Relaxed structures: Pnma BaI2(001) on P63/mmc WSe2(0001)

3 cells of BaI2(001) on 14 of WSe2(0001), with [100] along [5-4-10]; the film is strained by −1.9% and −4.6% in the plane and +3.3% along its normal. The learned potential PET-MAD placed the film on the substrate, for up to three pairs of terminations. DFT then relaxed up to 6 Å on each side of the interface, with the rest of the substrate held and the rest of the film rigid, and the same atoms of each slab alone.

The interface (24 Ba, 48 I, 112 Se and 56 W atoms), relaxed in r2SCAN+rVV10:
240
Lattice="-1.6497 8.5719 0 -14.8469 -2.8573 0 0 0 60.48" pbc="T T F"
Se -13.191 -1.912 6.973
Se -14.841 0.946 6.973
Se -11.541 0.946 6.973
Se -8.242 0.946 6.973
Se -4.942 0.946 6.973
Se -1.643 0.946 6.973
Se -13.191 3.803 6.973
Se -9.892 3.803 6.973
Se -6.592 3.803 6.973
Se -3.293 3.803 6.973
Se -11.541 6.66 6.973
Se -8.242 6.66 6.973
Se -4.942 6.66 6.973
Se -1.643 6.66 6.973
W -14.843 -0.959 8.636
W -11.544 -0.959 8.636
W -8.245 -0.959 8.636
W -13.194 1.898 8.636
W -9.894 1.898 8.636
W -6.595 1.898 8.636
W -3.296 1.898 8.636
W -14.843 4.755 8.636
W -11.544 4.755 8.636
W -8.245 4.755 8.636
W -4.945 4.755 8.636
W -1.646 4.755 8.636
W -6.595 7.613 8.636
W -3.296 7.613 8.636
Se -13.193 -1.912 10.297
Se -14.843 0.945 10.297
Se -11.544 0.945 10.297
Se -8.245 0.945 10.297
Se -4.945 0.945 10.297
Se -1.646 0.945 10.297
Se -13.193 3.802 10.297
Se -9.894 3.802 10.297
Se -6.595 3.803 10.297
Se -3.296 3.803 10.297
Se -11.544 6.66 10.297
Se -8.245 6.66 10.297
Se -4.945 6.66 10.297
Se -1.646 6.66 10.297
Se -14.847 -0.952 13.613
Se -11.548 -0.952 13.613
Se -8.248 -0.952 13.613
Se -4.949 -0.952 13.613
Se -13.197 1.905 13.613
Se -9.898 1.905 13.613
Se -6.599 1.905 13.613
Se -3.299 1.905 13.613
Se -14.847 4.762 13.613
Se -11.548 4.762 13.613
Se -8.248 4.762 13.613
Se -4.949 4.762 13.613
Se -1.65 4.762 13.613
Se -3.299 7.619 13.613
W -13.197 -1.905 15.279
W -9.898 -1.905 15.279
W -14.847 0.952 15.279
W -11.548 0.952 15.279
W -8.248 0.952 15.279
W -4.949 0.952 15.279
W -1.65 0.952 15.279
W -13.197 3.81 15.279
W -9.898 3.81 15.279
W -6.599 3.81 15.279
W -3.299 3.81 15.279
W -8.248 6.667 15.279
W -4.949 6.667 15.279
W -1.65 6.667 15.279
Se -14.847 -0.952 16.945
Se -11.548 -0.952 16.945
Se -8.248 -0.952 16.945
Se -4.949 -0.952 16.945
Se -13.197 1.905 16.945
Se -9.898 1.905 16.945
Se -6.599 1.905 16.945
Se -3.299 1.905 16.945
Se -14.847 4.762 16.945
Se -11.548 4.762 16.945
Se -8.248 4.762 16.945
Se -4.949 4.762 16.945
Se -1.65 4.762 16.945
Se -3.299 7.619 16.945
Se -13.197 -1.905 20.155
Se -9.898 -1.905 20.155
Se -14.847 0.952 20.155
Se -11.548 0.952 20.155
Se -8.248 0.952 20.155
Se -4.949 0.952 20.155
Se -1.65 0.952 20.155
Se -13.197 3.81 20.155
Se -9.898 3.81 20.155
Se -6.599 3.81 20.155
Se -3.299 3.81 20.155
Se -8.248 6.667 20.155
Se -4.949 6.667 20.155
Se -1.65 6.667 20.155
W -14.847 -0.952 21.821
W -11.548 -0.952 21.821
W -8.248 -0.952 21.821
W -4.949 -0.952 21.821
W -13.197 1.905 21.821
W -9.898 1.905 21.821
W -6.599 1.905 21.821
W -3.299 1.905 21.821
W -14.847 4.762 21.821
W -11.548 4.762 21.821
W -8.248 4.762 21.821
W -4.949 4.762 21.821
W -1.65 4.762 21.821
W -3.299 7.619 21.821
Se -13.197 -1.905 23.487
Se -9.898 -1.905 23.487
Se -14.847 0.952 23.487
Se -11.548 0.952 23.487
Se -8.248 0.952 23.487
Se -4.949 0.952 23.487
Se -1.65 0.952 23.487
Se -13.197 3.81 23.487
Se -9.898 3.81 23.487
Se -6.599 3.81 23.487
Se -3.299 3.81 23.487
Se -8.248 6.667 23.487
Se -4.949 6.667 23.487
Se -1.65 6.667 23.487
Se -8.272 4.773 26.746
Se -11.558 -0.952 26.769
Se -14.863 -0.945 26.777
Se -8.27 -0.944 26.764
Se -4.952 -0.936 26.77
Se -13.209 1.911 26.776
Se -9.909 1.915 26.764
Se -6.608 1.9 26.751
Se -3.306 1.915 26.779
Se -14.858 4.759 26.785
Se -11.567 4.761 26.785
Se -4.947 4.774 26.753
Se -1.656 4.77 26.781
Se -3.303 7.63 26.788
W -13.21 -1.897 28.435
W -9.91 -1.899 28.44
W -14.856 0.956 28.447
W -11.551 0.955 28.431
W -8.26 0.962 28.43
W -4.962 0.969 28.441
W -9.905 3.812 28.438
W -6.613 3.813 28.396
W -3.31 3.818 28.442
W -8.263 6.679 28.416
W -4.962 6.671 28.435
W -1.662 0.966 28.453
W -13.211 3.806 28.457
W -1.66 6.668 28.453
Se -14.851 -0.947 30.113
Se -11.559 -0.948 30.105
Se -8.254 -0.942 30.102
Se -4.968 -0.946 30.101
Se -13.192 1.889 30.102
Se -9.904 1.908 30.106
Se -6.619 1.929 30.091
Se -3.318 1.92 30.122
Se -14.861 4.78 30.112
Se -11.552 4.766 30.115
Se -8.239 4.778 30.063
Se -4.987 4.757 30.069
Se -1.66 4.76 30.122
Se -3.316 7.627 30.118
I -13.991 3.012 33.372
I -9.049 3.894 33.384
I -4.005 4.898 33.406
I -10.925 0.448 33.849
Ba -11.915 5.643 33.824
Ba -6.951 6.551 33.837
Ba -2.014 7.581 33.822
I -5.934 1.372 33.879
I -1.025 2.371 33.871
I -12.924 -2.413 35.831
I -7.972 -1.483 35.82
I -3.025 -0.531 35.83
Ba -13.565 0.889 36.258
Ba -8.616 1.817 36.263
Ba -3.648 2.775 36.28
I -11.552 3.748 36.89
I -6.596 4.683 36.889
I -1.641 5.663 36.898
I -10.715 -0.55 38.623
I -5.766 0.402 38.623
I -0.817 1.355 38.623
Ba -14.375 5.142 39.094
Ba -9.426 6.094 39.094
Ba -4.477 7.047 39.094
I -13.734 1.76 39.713
I -8.785 2.712 39.713
I -3.836 3.664 39.713
I -11.739 4.763 41.275
I -6.79 5.716 41.275
I -1.841 6.668 41.275
Ba -11.096 1.378 41.894
Ba -6.147 2.331 41.894
Ba -1.198 3.283 41.894
I -13.108 -1.499 42.365
I -8.159 -0.546 42.365
I -3.21 0.406 42.365
I -13.932 2.787 44.15
I -8.983 3.74 44.15
I -4.034 4.692 44.15
Ba -11.92 5.665 44.622
Ba -6.971 6.618 44.622
Ba -2.022 7.57 44.622
I -10.914 0.477 45.239
I -5.965 1.429 45.239
I -1.016 2.382 45.239
I -14.558 6.046 46.802
I -9.609 6.998 46.802
I -4.66 7.95 46.802
Ba -13.553 0.857 47.421
Ba -8.604 1.809 47.421
Ba -3.655 2.762 47.421
I -11.541 3.736 47.89
I -6.593 4.689 47.89
I -1.644 5.641 47.89
I -10.716 -0.572 49.646
I -5.767 0.38 49.646
I -0.818 1.333 49.646
Ba -14.387 5.156 50.312
Ba -9.438 6.109 50.312
Ba -4.489 7.061 50.312
I -13.747 1.825 50.669
I -8.798 2.778 50.669
I -3.849 3.73 50.669
Ba -11.074 1.277 52.634
Ba -6.125 2.229 52.634
Ba -1.176 3.182 52.634
I -11.737 4.73 52.621
I -6.788 5.682 52.621
I -1.839 6.635 52.621
I -13.155 -1.241 53.52
I -8.206 -0.288 53.52
I -3.257 0.664 53.52

The strained slab of Pnma BaI2(001) alone (24 Ba and 48 I atoms), relaxed in r2SCAN+rVV10:
72
Lattice="-1.6497 8.5719 0 -14.8469 -2.8573 0 0 0 33.6" pbc="T T F"
I -13.974 3.015 6.545
I -9.023 3.978 6.537
I -4.08 4.934 6.532
I -10.893 0.415 7.424
I -5.96 1.371 7.431
I -1.014 2.317 7.427
Ba -11.89 5.538 7.435
Ba -6.946 6.496 7.428
Ba -1.997 7.441 7.438
I -12.919 -2.46 9.389
I -7.967 -1.512 9.39
I -3.023 -0.557 9.388
Ba -13.555 0.873 9.719
Ba -8.606 1.816 9.74
Ba -3.658 2.773 9.727
I -11.537 3.694 10.405
I -6.587 4.65 10.399
I -1.639 5.604 10.404
I -10.717 -0.547 12.172
I -5.768 0.405 12.172
I -0.819 1.358 12.172
Ba -14.377 5.145 12.642
Ba -9.428 6.097 12.642
Ba -4.479 7.05 12.642
I -13.736 1.763 13.261
I -8.787 2.715 13.261
I -3.838 3.667 13.261
I -11.741 4.766 14.823
I -6.792 5.719 14.823
I -1.843 6.671 14.823
Ba -11.098 1.381 15.442
Ba -6.149 2.334 15.442
Ba -1.2 3.286 15.442
I -13.11 -1.496 15.913
I -8.161 -0.544 15.913
I -3.212 0.409 15.913
I -13.934 2.79 17.698
I -8.985 3.742 17.698
I -4.036 4.695 17.698
Ba -11.922 5.668 18.17
Ba -6.973 6.621 18.17
Ba -2.024 7.573 18.17
I -10.916 0.48 18.787
I -5.967 1.432 18.787
I -1.018 2.385 18.787
I -14.56 6.049 20.35
I -9.611 7.001 20.35
I -4.662 7.953 20.35
Ba -13.555 0.86 20.969
Ba -8.606 1.812 20.969
Ba -3.657 2.765 20.969
I -11.544 3.739 21.439
I -6.595 4.692 21.439
I -1.646 5.644 21.439
I -10.718 -0.57 23.194
I -5.769 0.383 23.194
I -0.82 1.335 23.194
Ba -14.389 5.159 23.86
Ba -9.44 6.112 23.86
Ba -4.491 7.064 23.86
I -13.749 1.828 24.217
I -8.8 2.781 24.217
I -3.851 3.733 24.217
Ba -11.076 1.28 26.183
Ba -6.127 2.232 26.183
Ba -1.178 3.184 26.183
I -11.739 4.733 26.169
I -6.79 5.685 26.169
I -1.841 6.638 26.169
I -13.157 -1.238 27.068
I -8.208 -0.285 27.068
I -3.259 0.667 27.068
